Relaxed structures from a DFT study of a free-standing (101) film of 6 cation layers cut from tetragonal (P42/nmc) HfO2; indexed on a 3.6 × 3.6 × 5.2 Å cell, 1×2 cell, bare, doped with 2 La for Hf and 1 O vacancy per 89 Å² cell

They can include metastable forms, forms that only their symmetry keeps from distorting, and reference structures, such as a clean host or a free molecule. Many lattices were held, and may come from another functional. Learned potentials proposed many of the starting structures, and made any amorphous part.

A film (46 Hf, 2 La and 95 O atoms), relaxed in r2SCAN+rVV10:
143
Lattice="7.1306 0 0 7.1306 12.539 0 0 0 31.3" pbc="T T F"
O 10.33 6.354 6.98
O 7.616 12.308 7.05
O 3.532 0.287 7.252
O 8.715 3.978 7.342
O 5.041 3.659 7.391
O 7.124 6.613 7.357
O 9.206 9.762 7.461
O 12.618 9.796 7.638
Hf 9.099 7.548 7.939
Hf 6.875 4.484 7.954
Hf 1.6 1.137 8.074
O 6.973 2.169 8.059
Hf 3.31 4.662 8.106
Hf 7.42 10.7 8.134
Hf 10.859 10.944 8.118
Hf 5.016 1.588 8.181
Hf 5.684 7.755 8.365
O 3.202 2.392 8.709
O 5.227 5.799 8.866
O 12.469 12.195 8.942
O 10.796 8.111 8.981
O 7.464 8.612 8.978
O 9.047 11.882 9.079
O 8.991 5.935 9.194
O 6.905 4.203 9.937
O 10.961 10.44 10.083
O 5.213 1.975 10.215
O 7.077 10.813 10.216
O 1.416 1.598 10.264
O 3.6 4.425 10.28
O 5.664 7.772 10.501
Hf 3.267 2.445 10.896
Hf 5.467 5.52 10.898
O 9.02 7.835 11.021
Hf 10.923 8.631 11.046
Hf 12.325 11.794 11
Hf 7.317 8.944 11.133
Hf 8.652 12.072 11.149
O 3.448 0.29 11.193
Hf 6.93 2.567 11.214
Hf 9.153 5.724 11.195
O 6.821 0.4 11.674
O 8.784 3.7 11.789
O 3.881 6.507 11.835
O 7.197 6.046 11.886
O 12.552 9.931 11.962
O 8.838 10.225 11.98
O 5.45 3.827 12.107
O 3.403 2.264 12.961
O 7.284 8.429 13.139
O 1.676 0.009 13.223
O 10.634 8.73 13.164
O 7.17 2.392 13.278
O 12.191 12.158 13.292
O 9.184 5.724 13.472
Hf 9.033 3.506 13.872
O 5.427 5.778 13.9
Hf 6.892 0.401 13.956
Hf 7.333 6.59 13.992
Hf 8.789 9.742 14.028
Hf 10.851 6.878 14.086
Hf 12.259 10.014 14.061
Hf 3.402 0.553 14.161
Hf 5.524 3.681 14.16
O 7.05 10.817 14.184
O 10.444 10.87 14.608
O 5.269 1.685 14.818
O 7.395 4.436 14.83
O 3.592 4.063 14.887
O 8.985 7.871 14.936
O 5.231 8.178 14.922
O 1.888 1.839 15.079
O 7.038 0.248 16.01
O 3.745 6.406 16.105
O 7.02 6.687 16.077
O 3.588 0.338 16.19
O 8.662 10.16 16.249
O 12.44 10.466 16.203
O 5.537 3.71 16.445
Hf 5.428 1.51 16.884
O 8.944 3.722 16.953
Hf 3.69 4.564 16.989
Hf 7.219 4.831 17.01
Hf 5.249 7.741 16.963
Hf 8.773 7.938 17.009
Hf 10.527 10.919 16.964
Hf 1.916 1.616 17.123
O 10.627 8.8 17.076
Hf 7.017 11.057 17.134
O 6.974 8.811 17.595
O 8.804 6.057 17.72
O 3.78 2.359 17.776
O 8.925 12.191 17.85
O 7.126 2.092 17.856
O 5.457 5.873 17.867
O 12.453 12.291 18.012
O 10.434 10.558 19.021
O 3.643 4.557 19.127
O 7.006 4.475 19.205
O 4.981 7.954 19.21
O 7.157 11.037 19.184
O 9.101 8.098 19.299
O 1.902 1.755 19.372
O 5.495 1.849 19.827
Hf 5.258 5.74 19.922
Hf 9.071 11.986 19.926
Hf 7.322 2.612 20.019
Hf 12.665 12.283 20.027
Hf 3.655 2.613 20.093
La 8.894 5.778 20.053
La 7.011 8.923 20.098
O 3.652 0.344 20.302
Hf 10.667 8.95 20.278
O 0.242 0.412 20.794
O 12.293 10.38 20.894
O 8.963 3.61 21.061
O 6.732 6.64 21.073
O 10.885 6.758 21.099
O 8.966 10.105 21.114
O 5.087 4.193 21.183
O 3.789 2.249 22.107
O 6.96 2.517 22.229
O 9.209 12.262 22.348
O 12.536 12.436 22.446
O 8.773 5.868 22.514
O 10.878 8.952 22.452
O 6.723 8.893 22.574
Hf 7.457 0.586 22.867
Hf 12.489 10.398 22.913
Hf 8.686 3.771 23.046
Hf 5.2 3.563 23.139
Hf 7.071 6.924 23.085
Hf 10.512 6.868 23.091
Hf 9.073 10.131 23.119
Hf 3.667 0.754 23.389
O 3.464 4.605 23.609
O 6.924 4.665 23.68
O 7.282 11.152 23.688
O 5.222 6.859 23.819
O 8.874 8.077 23.791
O 1.774 1.793 23.875
O 10.778 11.076 23.949
O 5.003 1.917 24.32

A film (46 Hf, 2 La and 95 O atoms), relaxed in r2SCAN+rVV10:
143
Lattice="7.1306 0 0 7.1306 12.539 0 0 0 31.1" pbc="T T F"
O 10.286 6.333 6.989
O 0.444 0.02 7.21
O 3.619 0.307 7.364
O 7.099 6.639 7.357
O 5.251 3.648 7.491
O 8.722 3.82 7.475
O 9.15 9.878 7.496
O 12.631 9.831 7.652
Hf 9.104 7.608 7.947
Hf 6.967 4.644 8.048
Hf 3.359 4.664 8.15
Hf 7.372 10.849 8.202
Hf 10.846 10.956 8.183
Hf 1.69 1.285 8.258
Hf 5.116 1.561 8.288
Hf 5.682 7.827 8.391
O 7.049 2.141 8.783
O 3.373 2.467 8.756
O 5.188 5.857 8.914
O 10.775 8.231 8.944
O 7.459 8.604 9.006
O 12.581 12.122 8.963
O 8.984 5.982 9.163
O 9.091 11.991 9.153
O 7.027 4.408 10.029
O 10.916 10.549 10.168
O 3.51 4.479 10.267
O 7.19 10.776 10.254
O 5.156 1.715 10.37
O 1.752 1.636 10.462
O 5.602 7.859 10.525
Hf 5.442 5.575 10.948
Hf 7.032 2.536 11.066
Hf 3.452 2.591 11.097
O 8.999 7.863 11.075
Hf 10.883 8.713 11.07
Hf 12.445 11.915 11.053
Hf 9.079 5.729 11.205
Hf 7.281 8.951 11.198
Hf 8.79 12.067 11.238
O 7.003 0.429 11.49
O 3.558 0.201 11.71
O 5.345 3.748 11.845
O 3.812 6.498 11.824
O 8.766 3.751 11.885
O 7.157 6.176 11.952
O 12.617 10.072 11.971
O 8.838 10.185 12.063
O 10.826 8.729 13.121
O 3.389 2.346 13.178
O 7.121 2.318 13.213
O 7.045 8.574 13.283
O 12.552 12.218 13.419
O 8.792 12.437 13.395
O 9.176 5.725 13.503
O 5.416 5.971 13.879
Hf 8.835 3.501 13.987
Hf 7.354 6.641 14.038
Hf 3.585 0.416 14.087
Hf 10.82 6.961 14.067
Hf 8.916 9.883 14.075
Hf 12.496 10.012 14.068
La 5.255 3.632 14.197
Hf 7.088 0.533 14.332
O 10.644 10.864 14.348
O 8.992 7.949 14.737
O 7.214 10.844 14.707
O 7.414 4.489 15.053
O 5.082 8.302 15.14
O 5.226 1.486 15.175
O 1.531 1.826 15.157
O 3.096 4.067 15.371
O 3.204 0.167 16.11
O 3.718 6.512 16.199
O 7.021 6.666 16.178
O 12.442 10.613 16.301
O 8.996 10.144 16.371
O 7.057 0.334 16.472
O 5.361 3.74 16.662
Hf 5.383 7.748 17.041
Hf 1.797 1.354 17.133
La 8.967 7.819 17.081
Hf 7.19 10.887 17.082
Hf 5.5 1.687 17.221
Hf 3.665 4.702 17.204
Hf 7.038 4.765 17.176
Hf 10.709 11.03 17.28
O 7.377 2.675 17.48
O 3.403 2.489 17.715
O 6.938 8.892 17.713
O 10.992 8.891 17.828
O 8.951 5.482 17.931
O 5.385 5.894 17.986
O 8.89 12.069 18.074
O 12.064 12.435 18.153
O 6.962 10.908 19.193
O 5.403 2.121 19.336
O 7.049 4.548 19.277
O 3.772 4.517 19.371
O 10.534 10.782 19.431
O 1.638 1.658 19.465
O 8.925 8.108 19.502
O 5.48 7.848 19.59
Hf 3.454 2.554 19.956
Hf 10.837 8.783 20.007
Hf 9.021 5.653 20.092
Hf 7.134 8.971 20.148
Hf 12.347 11.908 20.125
Hf 5.45 5.739 20.186
Hf 8.823 12.078 20.165
Hf 7.124 2.703 20.289
O 3.54 0.493 20.636
O 10.707 6.668 20.657
O 6.894 0.447 20.763
O 7.336 6.582 20.777
O 8.931 3.786 20.867
O 12.453 10.02 20.915
O 8.538 10.272 21.102
O 5.655 3.936 21.232
O 3.622 2.581 22.042
O 10.546 8.814 22.051
O 6.947 8.665 22.239
O 7.404 2.42 22.339
O 5.421 6.218 22.332
O 12.271 12.093 22.335
O 8.828 12.525 22.325
O 9.099 5.794 22.352
Hf 6.879 0.439 22.881
Hf 7.369 6.712 22.877
Hf 3.463 0.742 22.977
Hf 9.121 3.645 23.047
Hf 10.784 6.95 22.988
Hf 12.259 9.909 23.034
Hf 8.768 9.868 23.074
Hf 5.48 3.664 23.181
O 7.03 10.931 23.646
O 3.775 4.648 23.744
O 7.211 4.682 23.716
O 10.473 10.859 23.681
O 5.405 1.676 23.787
O 8.845 7.927 23.81
O 2.332 1.975 24.111
O 4.859 8.208 24.05

A film (46 Hf, 2 La and 95 O atoms), relaxed in r2SCAN+rVV10:
143
Lattice="7.1306 0 0 7.1306 12.539 0 0 0 31" pbc="T T F"
O 0.408 0.13 6.979
O 10.199 6.23 7.01
O 7.125 6.709 7.138
O 3.624 0.394 7.31
O 8.666 3.579 7.413
O 12.738 10.027 7.369
O 9.051 10.129 7.369
O 5.249 3.575 7.547
Hf 1.676 1.316 7.917
Hf 3.319 4.578 8.019
Hf 6.993 4.792 8.001
Hf 9.048 7.626 8.026
Hf 10.892 10.831 7.984
Hf 5.644 7.918 8.108
O 10.845 8.566 8.118
Hf 7.351 10.975 8.091
Hf 5.086 1.547 8.345
O 5.303 5.975 8.77
O 7.362 8.706 8.788
O 3.308 2.415 8.912
O 12.605 12.117 8.88
O 7.124 1.876 8.976
O 8.709 5.766 8.953
O 8.977 12.192 9.12
O 6.817 4.292 9.95
O 10.916 10.561 9.983
O 3.555 4.691 10.073
O 9.222 7.971 10.222
O 5.357 8.121 10.22
O 7.179 10.774 10.203
O 5.114 1.562 10.485
Hf 5.42 5.69 10.854
Hf 12.473 11.859 10.926
O 1.806 1.531 10.967
Hf 7.089 2.499 10.985
Hf 3.457 2.773 11.002
Hf 9.04 5.854 11.001
Hf 7.247 8.827 11
O 7.191 6.679 11.14
Hf 10.821 8.885 11.121
Hf 8.802 11.998 11.163
O 8.814 3.915 11.619
O 5.2 3.846 11.739
O 10.821 6.668 11.708
O 6.961 0.25 11.795
O 8.956 9.969 11.878
O 10.739 12.262 11.948
O 12.643 10.015 11.986
O 3.537 2.213 13.034
O 7.099 2.421 13.122
O 7.277 8.532 13.134
O 5.552 6.111 13.199
O 8.881 6.114 13.204
O 10.78 8.789 13.166
O 8.761 11.995 13.512
O 12.565 11.964 13.793
Hf 10.789 6.864 13.853
Hf 3.553 0.372 14.03
Hf 7.096 0.595 14.037
La 5.284 3.722 14.037
La 8.959 3.701 14.017
Hf 8.923 9.845 13.985
Hf 12.474 9.923 14.108
Hf 7.188 6.822 14.236
O 10.64 10.703 14.756
O 1.765 1.564 14.94
O 7.146 4.817 14.878
O 7.194 10.331 14.923
O 5.299 1.607 14.961
O 5.233 7.88 15.04
O 9.201 7.921 15.052
O 3.597 5.248 15.154
O 7.098 0.261 16.128
O 3.543 0.301 16.183
O 7.228 6.779 16.359
O 12.447 10.096 16.503
O 5.39 3.702 16.577
O 8.881 3.736 16.569
O 8.983 10.055 16.641
Hf 1.733 1.51 16.983
Hf 5.354 1.519 17.003
Hf 7.112 4.731 16.992
Hf 5.491 7.932 17.109
Hf 8.877 7.977 17.143
Hf 7.166 10.972 17.061
Hf 10.71 11.025 17.051
Hf 3.588 4.555 17.183
O 7.121 2.311 17.732
O 3.528 2.395 17.669
O 5.193 5.977 17.742
O 10.776 8.476 17.663
O 7.143 8.862 17.744
O 9.261 6.001 17.818
O 8.865 12.225 17.937
O 12.446 12.223 17.959
O 7.176 4.643 19.024
O 10.635 10.762 19.124
O 3.748 4.466 19.243
O 7.119 10.874 19.184
O 5.501 8.005 19.39
O 8.908 8.146 19.362
O 1.721 1.691 19.464
O 5.322 1.82 19.471
Hf 3.482 2.549 19.933
Hf 9.052 5.764 19.936
Hf 10.797 8.842 19.93
Hf 7.112 2.71 19.993
Hf 5.436 5.827 19.989
Hf 12.396 12.015 20.007
Hf 8.817 12.062 20.028
Hf 7.176 9.011 20.081
O 10.768 6.718 20.334
O 3.511 0.376 20.619
O 7.308 6.642 20.613
O 7.009 0.37 20.678
O 8.926 3.873 20.763
O 12.439 10.12 20.834
O 5.681 4.015 20.963
O 8.795 10.197 20.978
O 3.699 2.588 21.954
O 10.679 8.725 21.974
O 7.341 2.457 22.103
O 6.981 8.732 22.131
O 9.159 5.951 22.165
O 5.414 6.291 22.163
O 12.344 12.183 22.286
O 8.842 12.42 22.299
Hf 7.399 6.77 22.726
Hf 6.941 0.53 22.797
Hf 3.466 0.707 22.863
Hf 5.493 3.674 22.943
Hf 9.096 3.706 22.863
Hf 12.329 9.948 22.938
Hf 10.856 6.978 23.046
Hf 8.808 9.942 22.985
O 7.249 4.727 23.493
O 3.78 4.691 23.571
O 7.059 10.927 23.565
O 10.549 10.877 23.58
O 5.452 1.774 23.715
O 8.861 7.988 23.725
O 2.221 1.988 23.885
O 4.958 8.235 24.021

A film (46 Hf, 2 La and 95 O atoms), relaxed in r2SCAN+rVV10:
143
Lattice="7.1306 0 0 7.1306 12.539 0 0 0 31" pbc="T T F"
O 10.252 6.326 6.99
O 0.474 0.082 7.197
O 7.047 6.642 7.311
O 3.622 0.354 7.394
O 5.268 3.652 7.542
O 8.702 3.741 7.54
O 9.142 9.938 7.458
O 12.606 9.88 7.582
Hf 9.077 7.64 7.949
Hf 6.975 4.705 8.087
Hf 10.841 10.963 8.132
Hf 3.352 4.679 8.153
Hf 7.345 10.895 8.186
Hf 1.679 1.331 8.27
Hf 5.11 1.571 8.324
Hf 5.642 7.853 8.336
O 3.389 2.493 8.831
O 7.031 2.087 8.899
O 5.169 5.89 8.941
O 10.761 8.29 8.857
O 7.418 8.658 8.893
O 12.645 12.131 8.928
O 8.881 5.958 9.099
O 9.07 12.013 9.164
O 6.971 4.408 10.063
O 10.974 10.586 10.106
O 3.451 4.536 10.26
O 7.181 10.765 10.252
O 5.099 1.617 10.442
O 5.569 7.958 10.445
O 1.774 1.631 10.522
O 8.999 7.935 10.84
Hf 5.411 5.623 11.007
Hf 10.853 8.763 11.033
Hf 12.469 11.909 11.023
Hf 7.012 2.518 11.063
Hf 3.435 2.674 11.073
Hf 7.288 8.927 11.145
Hf 9.026 5.801 11.166
Hf 8.804 12.059 11.223
O 7.024 0.399 11.517
O 10.866 6.622 11.671
O 3.567 0.058 11.834
O 5.274 3.727 11.81
O 7.136 6.397 11.794
O 8.732 3.805 11.869
O 12.619 10.028 11.981
O 8.932 10.199 12.024
O 10.755 8.769 13.114
O 3.283 2.307 13.203
O 7.081 2.284 13.191
O 7.318 8.642 13.226
O 9.101 5.916 13.407
O 12.601 12.137 13.427
O 5.301 5.934 13.498
O 8.802 12.359 13.533
Hf 8.743 3.514 13.941
Hf 3.644 0.343 14.037
Hf 7.145 6.705 14.004
Hf 10.752 6.977 14.014
Hf 12.548 9.966 14.02
Hf 8.946 9.893 14.073
La 5.141 3.605 14.164
Hf 7.077 0.524 14.364
O 7.217 4.651 14.579
O 10.749 10.792 14.59
O 7.183 10.766 14.772
O 5.422 8.121 14.887
O 9.196 8.062 14.996
O 5.157 1.424 15.135
O 1.192 2.061 15.345
O 2.832 4.186 15.447
O 3.937 6.492 16.022
O 3.057 0.181 16.066
O 7.264 6.81 16.087
O 6.995 0.233 16.434
O 8.951 10.047 16.451
O 12.458 10.169 16.501
O 5.341 3.666 16.556
La 7.411 4.632 16.96
Hf 5.408 7.82 16.95
Hf 8.912 7.891 17.059
Hf 7.183 10.831 17.099
Hf 10.681 10.967 17.15
Hf 1.732 1.307 17.213
Hf 5.367 1.641 17.223
Hf 3.797 4.805 17.189
O 10.769 8.63 17.646
O 3.354 2.48 17.685
O 7.163 8.723 17.678
O 7.186 2.366 17.85
O 5.43 5.965 17.949
O 9.217 5.965 17.924
O 12.004 12.368 18.03
O 8.826 12.012 18.09
O 6.831 10.791 19.122
O 10.605 10.698 19.247
O 3.757 4.516 19.27
O 7.262 4.606 19.301
O 5.311 1.947 19.411
O 5.444 7.972 19.422
O 8.926 8.12 19.384
O 1.715 1.644 19.499
Hf 3.466 2.589 19.987
Hf 10.795 8.785 19.96
Hf 7.114 2.704 20.101
Hf 9.027 5.723 20.059
Hf 5.491 5.78 20.075
Hf 7.137 8.925 20.111
Hf 12.335 11.9 20.061
Hf 8.822 12.068 20.171
O 3.499 0.385 20.65
O 10.785 6.665 20.616
O 6.945 0.343 20.682
O 7.305 6.701 20.689
O 9.013 3.818 20.874
O 12.399 10.034 20.932
O 8.581 10.237 21.012
O 5.605 3.943 21.052
O 3.689 2.516 22.025
O 10.483 8.777 21.998
O 7.344 2.415 22.177
O 6.965 8.695 22.192
O 9.069 5.897 22.26
O 5.458 6.175 22.284
O 12.299 12.14 22.29
O 8.814 12.456 22.337
Hf 6.885 0.477 22.833
Hf 7.362 6.762 22.854
Hf 10.822 6.927 22.907
Hf 3.453 0.686 22.951
Hf 5.482 3.648 23.029
Hf 9.095 3.651 22.981
Hf 8.775 9.871 23.023
Hf 12.296 9.937 23.002
O 3.749 4.651 23.605
O 7.241 4.651 23.606
O 7.012 10.918 23.608
O 10.503 10.873 23.626
O 5.438 1.708 23.775
O 8.805 7.968 23.821
O 2.249 1.956 24.01
O 4.902 8.188 23.955

A film (46 Hf, 2 La and 95 O atoms), relaxed in r2SCAN+rVV10:
143
Lattice="7.1306 0 0 7.1306 12.539 0 0 0 31.7" pbc="T T F"
O 6.445 5.673 7.001
O 7.673 12.113 7.286
O 3.523 0.327 7.412
O 8.684 3.328 7.444
O 10.64 6.208 7.358
O 12.27 9.836 7.467
O 5.05 3.414 7.88
O 9.166 9.674 7.892
Hf 5.433 7.053 7.981
Hf 1.585 1.039 8.095
O 7.133 8.192 8.065
Hf 7 10.364 8.129
Hf 3.163 4.321 8.213
Hf 6.97 4.249 8.295
Hf 9.175 7.584 8.321
Hf 10.767 10.914 8.275
Hf 4.912 1.419 8.578
O 6.968 1.863 8.89
O 8.636 5.63 8.869
O 12.531 11.977 8.992
O 3.131 2.285 9.171
O 10.938 7.872 9.218
O 5.833 5.775 9.447
O 9.23 12.145 9.439
O 6.911 10.238 10.103
O 3.504 4.623 10.218
O 10.991 10.344 10.241
O 7.612 3.903 10.309
O 8.676 7.801 10.372
O 5.047 1.433 10.639
Hf 8.737 5.525 11.024
Hf 12.487 11.635 11.085
Hf 6.968 2.203 11.224
Hf 10.481 8.619 11.198
O 1.831 1.541 11.343
Hf 3.446 2.726 11.302
O 5.298 7.887 11.252
Hf 5.089 5.803 11.382
Hf 8.963 11.962 11.426
Hf 7.099 8.699 11.503
O 7.018 0.09 11.602
O 5.367 3.774 11.845
O 7.124 6.233 11.961
O 10.342 6.583 11.956
O 8.858 9.968 11.969
O 10.837 12.113 12.215
O 9.313 4.025 12.357
O 5.893 10.182 12.447
O 4.024 2.045 13.19
O 7.095 2.346 13.219
O 10.721 8.858 13.274
O 7.672 8.316 13.401
O 5.161 5.856 13.513
O 8.711 12.072 13.637
Hf 5.339 3.557 13.959
O 8.909 5.942 14.22
Hf 8.885 9.862 14.176
O 12.57 12.222 14.227
Hf 3.44 0.399 14.265
Hf 6.962 6.624 14.29
Hf 10.623 6.981 14.263
Hf 8.921 3.793 14.393
Hf 12.344 10.098 14.39
Hf 7.175 0.677 14.495
O 3.693 4.153 14.82
O 6.953 4.537 14.809
O 1.892 1.764 14.946
O 5.387 8.086 14.918
O 10.508 10.872 14.984
O 7.177 10.389 15.145
O 5.876 2.106 15.365
O 9.431 8.313 15.45
O 4.045 6.387 16.146
O 7.154 6.906 16.317
O 3.755 0.46 16.385
O 0.169 0.268 16.523
O 8.99 3.983 16.54
O 12.279 10.057 16.609
Hf 5.273 7.878 17.038
O 8.878 10.234 17.206
Hf 5.511 1.512 17.26
O 4.586 3.32 17.301
La 6.938 4.742 17.344
Hf 6.937 10.867 17.317
Hf 3.434 4.942 17.435
Hf 8.742 8.058 17.445
Hf 10.655 11.11 17.439
La 2.06 1.785 17.519
O 10.724 8.39 17.997
O 6.868 8.819 17.986
O 12.522 12.177 18.118
O 7.047 2.443 18.171
O 8.956 6.131 18.218
O 5.236 6.075 18.346
O 9.618 12.373 18.719
O 2.978 4.081 19.275
O 11.178 10.511 19.383
O 7.214 11.028 19.408
O 4.898 1.8 19.526
O 8.77 8.402 19.597
O 7.155 4.613 19.742
O 1.636 1.884 20.09
O 5.495 8.139 20.181
Hf 10.669 8.746 20.222
Hf 12.231 12.121 20.18
Hf 6.76 2.638 20.28
Hf 9.011 5.589 20.39
Hf 5.564 6.021 20.431
O 10.723 6.596 20.427
Hf 7.146 9.25 20.47
Hf 8.6 12.309 20.542
Hf 3.449 2.681 20.746
O 6.742 0.582 20.772
O 5.09 4.055 21.14
O 7.411 6.73 21.064
O 3.541 0.42 21.299
O 8.823 10.42 21.34
O 12.729 10.646 21.513
O 9.128 3.915 21.599
O 10.54 8.711 22.241
O 6.847 2.652 22.341
O 7.122 8.857 22.531
O 1.417 0.176 22.639
O 9.306 6.132 22.571
O 5.46 6.275 22.681
O 3.837 2.596 22.827
Hf 7.53 6.906 23.117
Hf 3.261 0.623 23.37
Hf 5.508 4.01 23.382
Hf 8.834 9.945 23.351
Hf 10.897 7.238 23.547
Hf 12.58 10.387 23.498
O 5.311 0.092 23.58
Hf 9.252 3.984 23.572
Hf 7.01 1.227 23.708
O 7.402 4.931 23.902
O 10.477 11.091 23.853
O 3.778 4.933 24.226
O 8.962 8.051 24.234
O 7.262 10.854 24.228
O 1.82 2.036 24.322
O 4.963 8.589 24.368
O 5.99 2.623 24.699
